Relaxed structures from a DFT study of a 4-layer stack of WSe2 in AbA CaC AbA BaB stacking; sites lettered from the bottom, anions in capitals

They can include metastable forms, forms that only their symmetry keeps from distorting, and reference structures, such as a clean host or a free molecule. Many lattices were held, and may come from another functional.

A free-standing sheet (8 Se and 4 W atoms), relaxed in r2SCAN+rVV10:
12
Lattice="2.8606 -1.6516 0 2.8606 1.6516 0 0 0 37" pbc="T T F"
Se 0 0 6.919
W 1.907 0 8.587
Se 0 0 10.254
Se 3.814 0 13.532
W 0 0 15.2
Se 3.814 0 16.867
Se 0 0 20.14
W 1.907 0 21.807
Se 0 0 23.475
Se 1.907 0 26.739
W 0 0 28.407
Se 1.907 0 30.074

A free-standing sheet (8 Se and 4 W atoms), relaxed in rev-vdW-DF2:
12
Lattice="2.857 -1.6495 0 2.857 1.6495 0 0 0 38" pbc="T T F"
Se 0 0 7.474
W 1.905 0 9.161
Se 0 0 10.848
Se 3.809 0 14.033
W 0 0 15.721
Se 3.809 0 17.41
Se 0 0 20.595
W 1.905 0 22.282
Se 0 0 23.971
Se 1.905 0 27.147
W 0 0 28.836
Se 1.905 0 30.522

A free-standing sheet (8 Se and 4 W atoms), relaxed in optB86b-vdW:
12
Lattice="2.855 -1.6483 0 2.855 1.6483 0 0 0 38" pbc="T T F"
Se 0 0 7.45
W 1.903 0 9.137
Se 0 0 10.825
Se 3.807 0 14.025
W 0 0 15.714
Se 3.807 0 17.403
Se 0 0 20.602
W 1.903 0 22.29
Se 0 0 23.98
Se 1.903 0 27.169
W 0 0 28.859
Se 1.903 0 30.545

A free-standing sheet (8 Se and 4 W atoms), relaxed in LDA:
12
Lattice="2.8167 -1.6262 0 2.8167 1.6262 0 0 0 37" pbc="T T F"
Se 0 0 7.188
W 1.878 0 8.858
Se 0 0 10.531
Se 3.756 0 13.614
W 0 0 15.287
Se 3.756 0 16.96
Se 0 0 20.05
W 1.878 0 21.721
Se 0 0 23.395
Se 1.878 0 26.46
W 0 0 28.133
Se 1.878 0 29.804
